Relaxed structures from a DFT study of the aqueous cleavage of the Ga-N bond of [Ga(OH)3-NH2]⁻ (a cluster model of GaN in an alkali) by HF; 3 further explicit waters

They can include metastable forms and fragments. Learned potentials proposed many of the starting structures.

The reactants' complex (1 F, 1 Ga, 12 H, 1 N and 6 O atoms, charge -1, singlet), relaxed in B3LYP-D4 in a continuum of water:
21
pbc="F F F"
O 2.587 -0.804 -1.836
Ga 1.235 -0.173 -0.746
O 1.642 1.307 0.302
O -0.389 0.066 -1.63
N 0.986 -1.588 0.622
F -1.197 -0.992 2.103
O -1.777 2.207 -0.532
O -2.373 -1.339 -0.232
O -0.586 1.543 1.941
H 2.791 -0.186 -2.554
H 1.696 2.117 -0.226
H -0.328 -0.129 -2.577
H 0.16 -1.385 1.243
H 0.832 -2.505 0.192
H 1.814 -1.675 1.22
H -1.318 1.494 -1.033
H -1.469 2.051 0.389
H -1.718 -0.876 -0.8
H -1.998 -1.224 0.68
H -0.846 0.586 2.044
H 0.256 1.505 1.429

The products' complex (1 F, 1 Ga, 12 H, 1 N and 6 O atoms, charge -1, singlet), relaxed in B3LYP-D4 in a continuum of water:
21
pbc="F F F"
O 2.047 -0.462 -0.492
Ga 1.066 1.118 -0.465
O 1.207 1.904 1.217
O -0.675 0.783 -0.968
N -0.737 -1.474 -2.588
F 1.818 2.296 -1.672
O 0.906 -1.956 1.54
O -0.32 0.269 2.797
O -2.426 0.321 0.975
H 2.978 -0.304 -0.274
H 0.888 2.819 1.219
H -0.716 -0.014 -1.572
H 0.045 -1.475 -3.248
H -1.585 -1.612 -3.142
H -0.628 -2.309 -2.008
H 1.349 -1.477 0.798
H 0.463 -1.236 2.043
H -1.149 0.277 2.265
H 0.256 0.913 2.314
H -1.789 0.523 0.227
H -3.001 1.098 1.035

An intermediate (1 F, 1 Ga, 12 H, 1 N and 6 O atoms, charge -1, singlet), relaxed in B3LYP-D4 in a continuum of water:
21
pbc="F F F"
O 1.1 -0.893 -1.128
Ga -0.559 0.025 -1.152
O -1.236 0.882 0.4
O -1.619 -0.038 -2.7
N -1.476 -1.757 -0.45
F 0.344 1.697 -1.696
O 2.055 -0.44 1.381
O -0.463 -0.344 2.621
O 2.102 2.214 0.288
H 1.751 -0.365 -1.612
H -0.795 0.155 1.816
H -1.409 0.72 -3.263
H -1.361 -2.531 -1.108
H -2.481 -1.637 -0.302
H 1.472 2.066 -0.456
H 1.235 -0.43 1.924
H 1.729 -0.689 0.475
H -0.53 0.285 3.356
H -1.077 -2.059 0.442
H 2.133 1.344 0.742
H -0.915 1.795 0.422
